Relaxed structures: La2Ni9Si

One point defect at a time was put into La2Ni9Si: Ni vacancy (site 2 of 4); La vacancy. The perfect cell has 36 atoms. Its lattice was held, and the atoms relaxed.

La2Ni9Si (Cmmm), relaxed in r2SCAN:
{"group": "Cmmm", "cell": {"a": 5.081, "b": 8.369, "c": 7.895}, "sites": [["La", "4k", 0, 0, 0.2397], ["Ni", "2b", 0, 0.5, 0], ["Ni", "4e", 0.25, 0.25, 0], ["Ni", "4f", 0.25, 0.25, 0.5], ["Ni", "8n", 0, 0.3388, 0.2524], ["Si", "2c", 0, 0.5, 0.5]]}

La2Ni9Si (Cmmm), relaxed in r2SCAN+rVV10:
{"group": "Cmmm", "cell": {"a": 5.061, "b": 8.336, "c": 7.867}, "sites": [["La", "4k", 0, 0, 0.2396], ["Ni", "2b", 0, 0.5, 0], ["Ni", "4e", 0.25, 0.25, 0], ["Ni", "4f", 0.25, 0.25, 0.5], ["Ni", "8n", 0, 0.3384, 0.2522], ["Si", "2c", 0, 0.5, 0.5]]}

A neutral Ni vacancy (site 2 of 4) in La2Ni9Si (Cmmm), 36-atom cell, relaxed in r2SCAN:
{"group": "P2/m", "cell": {"a": 8.369, "b": 7.895, "c": 8.695, "beta": 118.77}, "sites": [["La", "2k", 0, 0.2427, 0.5], ["La", "4o", 0.3397, 0.2362, 0.1633], ["Ni", "1a", 0, 0, 0], ["Ni", "1b", 0, 0.5, 0], ["Ni", "1e", 0.5, 0.5, 0], ["Ni", "1g", 0.5, 0, 0.5], ["Ni", "2m", 0.1616, 0, 0.8249], ["Ni", "2m", 0.1684, 0, 0.3284], ["Ni", "2m", 0.3213, 0, 0.656], ["Ni", "2n", 0.1681, 0.5, 0.3308], ["Ni", "2n", 0.3366, 0.5, 0.6667], ["Ni", "4o", 0.0027, 0.2522, 0.8355], ["Ni", "4o", 0.3167, 0.2528, 0.8242], ["Ni", "4o", 0.3382, 0.2525, 0.4965], ["Si", "1h", 0.5, 0.5, 0.5], ["Si", "2n", 0.1657, 0.5, 0.836]]}

A neutral Ni vacancy (site 2 of 4) in La2Ni9Si (Cmmm), 36-atom cell, relaxed in PBEsol:
{"group": "P2/m", "cell": {"a": 8.318, "b": 7.862, "c": 8.625, "beta": 118.83}, "sites": [["La", "2k", 0, 0.2422, 0.5], ["La", "4o", 0.3382, 0.2366, 0.1642], ["Ni", "1a", 0, 0, 0], ["Ni", "1b", 0, 0.5, 0], ["Ni", "1e", 0.5, 0.5, 0], ["Ni", "1g", 0.5, 0, 0.5], ["Ni", "2m", 0.1636, 0, 0.827], ["Ni", "2m", 0.1675, 0, 0.3292], ["Ni", "2m", 0.3228, 0, 0.6577], ["Ni", "2n", 0.1678, 0.5, 0.3312], ["Ni", "2n", 0.3359, 0.5, 0.6672], ["Ni", "4o", 0.0033, 0.2519, 0.8351], ["Ni", "4o", 0.3213, 0.2514, 0.8279], ["Ni", "4o", 0.3378, 0.2521, 0.4976], ["Si", "1h", 0.5, 0.5, 0.5], ["Si", "2n", 0.1667, 0.5, 0.8356]]}

A neutral Ni vacancy (site 2 of 4) in La2Ni9Si (Cmmm), 36-atom cell, relaxed in r2SCAN+rVV10:
{"group": "P2/m", "cell": {"a": 8.336, "b": 7.867, "c": 8.66, "beta": 118.77}, "sites": [["La", "2k", 0, 0.2425, 0.5], ["La", "4o", 0.3394, 0.2359, 0.1635], ["Ni", "1a", 0, 0, 0], ["Ni", "1b", 0, 0.5, 0], ["Ni", "1e", 0.5, 0.5, 0], ["Ni", "1g", 0.5, 0, 0.5], ["Ni", "2m", 0.1624, 0, 0.8258], ["Ni", "2m", 0.168, 0, 0.3287], ["Ni", "2m", 0.3219, 0, 0.6567], ["Ni", "2n", 0.1679, 0.5, 0.3309], ["Ni", "2n", 0.3363, 0.5, 0.6669], ["Ni", "4o", 0.0025, 0.2521, 0.8353], ["Ni", "4o", 0.3189, 0.2519, 0.8259], ["Ni", "4o", 0.3377, 0.2523, 0.4967], ["Si", "1h", 0.5, 0.5, 0.5], ["Si", "2n", 0.1662, 0.5, 0.8359]]}

A neutral La vacancy in La2Ni9Si (Cmmm), 36-atom cell, relaxed in r2SCAN:
{"group": "Cmm2", "cell": {"a": 8.369, "b": 15.243, "c": 7.895}, "sites": [["La", "2a", 0, 0, 0.7812], ["La", "4e", 0, 0.3307, 0.2377], ["La", "4e", 0, 0.3336, 0.7578], ["Ni", "2b", 0, 0.5, 0.0088], ["Ni", "4c", 0.25, 0.25, 0.0071], ["Ni", "4c", 0.25, 0.25, 0.4881], ["Ni", "4d", 0.1556, 0.5, 0.7487], ["Ni", "4d", 0.184, 0.5, 0.2531], ["Ni", "4e", 0, 0.1663, 0.9997], ["Ni", "8f", 0.1517, 0.1508, 0.2537], ["Ni", "8f", 0.1619, 0.1693, 0.7443], ["Ni", "8f", 0.2471, 0.4177, 0.5028], ["Ni", "8f", 0.2496, 0.4166, 0.9982], ["Si", "2b", 0, 0.5, 0.4915], ["Si", "4e", 0, 0.1621, 0.4991]]}

A neutral La vacancy in La2Ni9Si (Cmmm), 36-atom cell, relaxed in PBEsol:
{"group": "Cmm2", "cell": {"a": 8.318, "b": 15.111, "c": 7.862}, "sites": [["La", "2a", 0, 0, 0.7805], ["La", "4e", 0, 0.3309, 0.2374], ["La", "4e", 0, 0.3337, 0.7578], ["Ni", "2b", 0, 0.5, 0.0097], ["Ni", "4c", 0.25, 0.25, 0.0084], ["Ni", "4c", 0.25, 0.25, 0.4876], ["Ni", "4d", 0.1558, 0.5, 0.7492], ["Ni", "4d", 0.1852, 0.5, 0.2527], ["Ni", "4e", 0, 0.1665, 0.9992], ["Ni", "8f", 0.1526, 0.1512, 0.253], ["Ni", "8f", 0.1628, 0.17, 0.7451], ["Ni", "8f", 0.2471, 0.4175, 0.5034], ["Ni", "8f", 0.2496, 0.4165, 0.9975], ["Si", "2b", 0, 0.5, 0.4908], ["Si", "4e", 0, 0.1622, 0.4992]]}

A neutral La vacancy in La2Ni9Si (Cmmm), 36-atom cell, relaxed in r2SCAN+rVV10:
{"group": "Cmm2", "cell": {"a": 8.336, "b": 15.183, "c": 7.867}, "sites": [["La", "2a", 0, 0, 0.7811], ["La", "4e", 0, 0.3307, 0.2375], ["La", "4e", 0, 0.3336, 0.7579], ["Ni", "2b", 0, 0.5, 0.0095], ["Ni", "4c", 0.25, 0.25, 0.0077], ["Ni", "4c", 0.25, 0.25, 0.4876], ["Ni", "4d", 0.1557, 0.5, 0.749], ["Ni", "4d", 0.1857, 0.5, 0.2529], ["Ni", "4e", 0, 0.1663, 0.9995], ["Ni", "8f", 0.1518, 0.1505, 0.2533], ["Ni", "8f", 0.1626, 0.1696, 0.7446], ["Ni", "8f", 0.2473, 0.4178, 0.5031], ["Ni", "8f", 0.2498, 0.4166, 0.998], ["Si", "2b", 0, 0.5, 0.491], ["Si", "4e", 0, 0.162, 0.4992]]}
